Relaxed structures from a DFT study of interstitial N in SiC (P63mc)

They can include metastable forms and reference structures, such as a clean host or a free molecule. Learned potentials proposed many of the starting structures, and made any amorphous part.

A periodic cell (C200NSi200, charge -1), relaxed in r2SCAN:
401
Lattice="15.3894 0 0 -7.6947 13.3276 0 0 0 20.1543" pbc="T T T"
Si 0.003 0 0.002
Si 12.314 0 0.001
Si -1.538 2.665 0.001
Si 1.541 2.663 0.002
Si 4.618 2.662 0.001
Si 7.695 2.664 -0.002
Si 10.773 2.666 0.001
Si -3.078 5.331 0.001
Si 0.001 5.329 0.001
Si 3.08 5.328 0.001
Si 6.157 5.329 0.001
Si 9.234 5.331 0
Si -4.615 7.997 -0.002
Si 1.542 7.994 -0.001
Si 4.62 7.995 0.002
Si 7.697 7.996 0.001
Si -6.152 10.663 0.001
Si 3.082 10.661 -0.001
Si 6.159 10.662 0.001
Si -4.613 13.326 0.001
C 0.005 0 1.89
C 12.317 -0.001 1.889
C -1.538 2.665 1.89
C 1.541 2.662 1.89
C 4.619 2.66 1.891
C 7.698 2.662 1.887
C 10.775 2.665 1.89
C -3.076 5.33 1.89
C 0.003 5.327 1.889
C 3.082 5.326 1.889
C 6.159 5.328 1.889
C 9.236 5.33 1.889
C -4.612 7.995 1.887
C -1.533 7.99 1.882
C 1.546 7.991 1.887
C 4.622 7.994 1.891
C 7.699 7.996 1.889
C -6.15 10.663 1.891
C -3.068 10.652 1.877
C 0.011 10.656 1.879
C 3.086 10.659 1.887
C 6.162 10.661 1.889
C -4.607 13.322 1.893
C -1.525 13.324 1.877
C 1.548 13.326 1.882
Si 0 1.777 2.523
Si 3.079 1.772 2.528
Si 6.16 1.77 2.519
Si 9.237 1.773 2.519
Si 12.314 1.776 2.522
Si -1.537 4.441 2.522
Si 1.543 4.438 2.523
Si 4.62 4.437 2.522
Si 7.698 4.439 2.521
Si 10.775 4.441 2.522
Si -3.073 7.107 2.519
Si 0.007 7.103 2.517
Si 3.084 7.102 2.522
Si 6.161 7.105 2.521
Si 9.238 7.107 2.521
Si -4.609 9.773 2.519
Si -1.526 9.765 2.51
Si 1.549 9.768 2.516
Si 4.625 9.771 2.522
Si 7.701 9.773 2.522
Si -6.151 12.441 2.528
Si -3.056 12.426 2.506
Si 0.014 12.432 2.51
Si 3.085 12.435 2.517
Si 6.162 12.438 2.523
C -0.008 1.782 4.416
C 3.073 1.768 4.427
C 6.162 1.766 4.413
C 9.237 1.772 4.414
C 12.31 1.776 4.418
C -1.539 4.444 4.418
C 1.542 4.437 4.416
C 4.621 4.434 4.415
C 7.698 4.438 4.415
C 10.774 4.442 4.417
C -3.071 7.108 4.414
C 0.012 7.101 4.409
C 3.088 7.098 4.417
C 6.163 7.104 4.415
C 9.24 7.108 4.415
C -4.605 9.774 4.413
C -1.511 9.756 4.398
C 1.558 9.763 4.41
C 4.631 9.77 4.417
C 7.704 9.775 4.415
C -6.151 12.448 4.427
C -3.029 12.411 4.384
C 0.03 12.424 4.398
C 3.09 12.432 4.409
C 6.162 12.44 4.416
Si 4.617 2.653 5.041
Si 7.697 2.659 5.04
Si 10.771 2.664 5.042
Si 13.844 2.669 5.048
Si -3.078 5.333 5.042
Si 0.004 5.33 5.039
Si 3.082 5.319 5.045
Si 6.158 5.325 5.039
Si 9.234 5.331 5.04
Si -4.61 7.998 5.04
Si -1.523 7.986 5.036
Si 1.551 7.988 5.038
Si 4.626 7.992 5.041
Si 7.701 7.998 5.039
Si -3.043 10.637 5.029
Si 0.022 10.65 5.032
Si -6.145 10.668 5.041
Si 3.092 10.656 5.038
Si 6.168 10.665 5.045
Si -4.562 13.296 5.011
Si -1.5 13.31 5.029
Si 1.556 13.319 5.036
Si 4.619 13.325 5.039
Si -0.002 0.014 5.051
Si 1.526 2.66 5.051
C -4.238 13.109 6.814
C 15.299 0.033 6.93
C 4.611 2.643 6.922
C 1.465 2.728 6.93
C 7.698 2.662 6.928
C 10.763 2.668 6.931
C 13.822 2.682 6.94
C 3.078 5.31 6.935
C 6.156 5.325 6.927
C 9.23 5.333 6.928
C 12.304 5.338 6.931
C -0.012 5.356 6.925
C -4.612 7.995 6.928
C -1.513 7.97 6.922
C 1.555 7.986 6.926
C 4.626 7.991 6.93
C 7.7 8 6.927
C -2.988 10.559 6.904
C 0.036 10.641 6.92
C -6.139 10.679 6.922
C 3.095 10.654 6.926
C 6.175 10.673 6.935
C -1.404 13.301 6.904
C 1.575 13.319 6.922
C 4.59 13.326 6.925
Si 4.772 0.855 7.522
Si -4.51 11.433 7.522
Si -1.498 11.527 7.548
Si 7.752 0.879 7.557
Si 10.77 0.889 7.562
Si 13.778 0.898 7.569
Si 3.055 3.516 7.576
Si 6.149 3.545 7.558
Si -0.044 3.611 7.569
Si 9.226 3.558 7.56
Si 12.291 3.566 7.565
Si -1.54 6.222 7.562
Si 1.542 6.212 7.561
Si 4.615 6.21 7.56
Si 7.692 6.221 7.559
Si 10.765 6.224 7.56
Si -3.041 8.84 7.557
Si 0.016 8.871 7.556
Si 3.088 8.879 7.558
Si 6.163 8.892 7.56
Si 9.238 8.896 7.558
Si 1.559 11.544 7.556
Si 4.625 11.551 7.561
Si 7.716 11.589 7.576
Si 1.206 1.081 7.745
N 2.614 0.267 7.856
C 4.674 0.892 9.412
C -4.591 11.5 9.412
C -1.528 11.545 9.447
C 7.705 0.888 9.452
C 10.753 0.894 9.458
C 13.782 0.901 9.467
C 3.052 3.54 9.47
C -0.045 3.607 9.467
C 6.148 3.557 9.451
C 9.222 3.56 9.455
C 12.288 3.568 9.46
C -1.553 6.234 9.458
C 1.533 6.221 9.458
C 4.611 6.218 9.456
C 7.687 6.224 9.454
C 10.762 6.227 9.455
C -3.072 8.877 9.452
C 0.003 8.882 9.453
C 3.079 8.885 9.455
C 6.154 8.891 9.456
C 9.227 8.89 9.451
C 1.543 11.549 9.453
C 4.613 11.555 9.458
C 7.694 11.58 9.47
C 1.306 1.023 9.619
Si 2.98 0.056 9.717
Si 9.226 0 10.08
Si 12.277 0.004 10.088
Si 4.61 2.644 10.063
Si 7.686 2.664 10.073
Si 10.757 2.671 10.08
Si 13.824 2.681 10.085
Si 3.071 5.324 10.079
Si 6.15 5.329 10.075
Si 9.225 5.336 10.077
Si 12.299 5.342 10.08
Si -0.021 5.359 10.088
Si -4.62 8.006 10.073
Si -1.543 8.003 10.08
Si 1.539 7.997 10.078
Si 4.616 7.997 10.077
Si 7.694 8.002 10.075
Si -6.141 10.679 10.063
Si -3.075 10.662 10.073
Si 0.002 10.661 10.073
Si 3.078 10.662 10.078
Si 6.158 10.672 10.079
Si -1.538 13.325 10.073
Si 15.298 0.022 10.153
Si 1.474 2.733 10.153
C 3.052 0.015 11.881
C 6.151 0 11.961
C 9.224 -0.001 11.971
C 12.293 0 11.98
C 1.519 2.705 12.02
C 4.608 2.664 11.957
C 7.687 2.667 11.965
C 10.762 2.669 11.97
C 13.836 2.674 11.976
C -0.009 5.347 11.98
C 3.071 5.336 11.971
C 6.15 5.332 11.966
C 9.227 5.335 11.967
C 12.303 5.338 11.97
C -1.543 8.005 11.971
C 1.536 8 11.969
C 4.614 7.998 11.967
C 7.69 8.001 11.966
C 10.767 8.003 11.965
C -6.158 10.671 11.957
C -3.08 10.667 11.961
C -0.002 10.663 11.965
C 3.074 10.663 11.969
C 6.148 10.665 11.971
C 7.651 13.325 12.02
Si -3.121 12.464 12.548
Si -0.014 1.785 12.615
Si 3.063 1.758 12.565
Si 6.144 1.775 12.587
Si 9.223 1.778 12.596
Si 12.3 1.779 12.602
Si 4.609 4.437 12.591
Si 7.688 4.443 12.594
Si 10.765 4.447 12.597
Si -1.547 4.451 12.602
Si 1.531 4.463 12.624
Si -3.084 7.117 12.596
Si -0.007 7.119 12.603
Si 3.076 7.111 12.597
Si 6.153 7.11 12.595
Si 9.229 7.114 12.594
Si -4.621 9.785 12.587
Si -1.547 9.785 12.595
Si 1.534 9.776 12.597
Si 4.614 9.774 12.597
Si 7.695 9.783 12.591
Si -0.013 12.441 12.595
Si 3.065 12.44 12.603
Si 6.134 12.435 12.624
Si -6.147 12.462 12.565
C -0.01 1.783 14.507
C 3.071 1.78 14.482
C 6.15 1.779 14.487
C 9.228 1.778 14.493
C 12.305 1.779 14.499
C -1.544 4.448 14.499
C 4.612 4.444 14.491
C 7.69 4.444 14.491
C 10.768 4.445 14.494
C 1.533 4.457 14.513
C -3.082 7.113 14.493
C -0.004 7.115 14.499
C 3.076 7.111 14.495
C 6.153 7.11 14.492
C 9.23 7.111 14.491
C -4.622 9.778 14.487
C -1.543 9.779 14.492
C 1.536 9.776 14.494
C 4.613 9.774 14.495
C 7.691 9.778 14.491
C -6.162 12.444 14.482
C -3.089 12.446 14.471
C -0.006 12.44 14.492
C 3.07 12.439 14.499
C 6.14 12.437 14.513
Si 3.071 0.004 15.102
Si 6.143 0 15.102
Si 9.225 0.001 15.115
Si 12.302 0.001 15.124
Si 15.386 0 15.113
Si 1.537 2.669 15.113
Si 4.607 2.664 15.107
Si 7.687 2.666 15.111
Si 10.766 2.668 15.116
Si 13.844 2.669 15.122
Si -0.005 5.339 15.124
Si 3.077 5.335 15.121
Si 6.151 5.331 15.113
Si 9.229 5.334 15.114
Si 12.306 5.336 15.116
Si -4.621 8.003 15.111
Si -1.544 8.003 15.115
Si 1.537 8 15.117
Si 4.615 7.998 15.116
Si 7.692 8.001 15.113
Si -6.159 10.671 15.107
Si -3.084 10.673 15.102
Si -0.005 10.665 15.113
Si 3.074 10.663 15.117
Si 6.151 10.661 15.121
C 3.075 0.002 17
C 6.152 0.001 16.998
C 9.231 0.001 17.004
C 12.308 0.002 17.011
C 15.388 0.001 17.007
C 1.538 2.667 17.007
C 4.614 2.666 17.001
C 7.691 2.667 17.003
C 10.769 2.667 17.006
C 13.846 2.668 17.011
C -0.004 5.334 17.011
C 3.079 5.333 17.01
C 6.154 5.332 17.004
C 9.231 5.333 17.004
C 12.308 5.333 17.006
C -4.62 7.999 17.003
C -1.541 7.998 17.004
C 1.539 7.997 17.006
C 4.617 7.997 17.007
C 7.693 7.998 17.004
C -6.157 10.664 17.001
C -3.08 10.665 16.998
C -0.001 10.662 17.003
C 3.078 10.662 17.006
C 6.155 10.661 17.01
Si 1.539 0.888 17.634
Si 4.614 0.888 17.63
Si 7.691 0.889 17.629
Si 10.77 0.89 17.637
Si 13.85 0.889 17.637
Si -0.001 3.554 17.637
Si 3.077 3.553 17.635
Si 6.152 3.553 17.633
Si 9.23 3.555 17.634
Si 12.308 3.556 17.637
Si -1.542 6.221 17.637
Si 1.538 6.22 17.637
Si 4.617 6.22 17.637
Si 7.693 6.221 17.634
Si 10.77 6.222 17.634
Si -3.08 8.888 17.629
Si -0.001 8.885 17.633
Si 3.078 8.885 17.636
Si 6.156 8.885 17.637
Si 9.233 8.889 17.633
Si -4.618 11.554 17.63
Si -1.541 11.552 17.628
Si 1.538 11.551 17.633
Si 4.616 11.551 17.637
Si 7.695 11.552 17.635
C 1.542 0.887 19.532
C 4.619 0.887 19.528
C 7.698 0.888 19.525
C 10.775 0.889 19.531
C 13.853 0.889 19.533
C 0.001 3.552 19.533
C 3.079 3.552 19.532
C 6.156 3.553 19.53
C 9.234 3.554 19.531
C 12.311 3.554 19.533
C -1.539 6.217 19.531
C 1.541 6.217 19.532
C 4.619 6.219 19.533
C 7.695 6.219 19.531
C 10.773 6.22 19.531
C -3.076 8.883 19.525
C 0.003 8.882 19.528
C 3.081 8.883 19.531
C 6.158 8.884 19.533
C 9.235 8.886 19.53
C -4.614 11.55 19.528
C -1.536 11.549 19.524
C 1.543 11.55 19.528
C 4.62 11.55 19.532
C 7.697 11.55 19.532
Si 6.161 -0.001 20.147
Si 9.237 0 20.15
Si -1.537 7.994 20.15
Si -3.074 10.658 20.147
Si 0.004 10.66 20.147
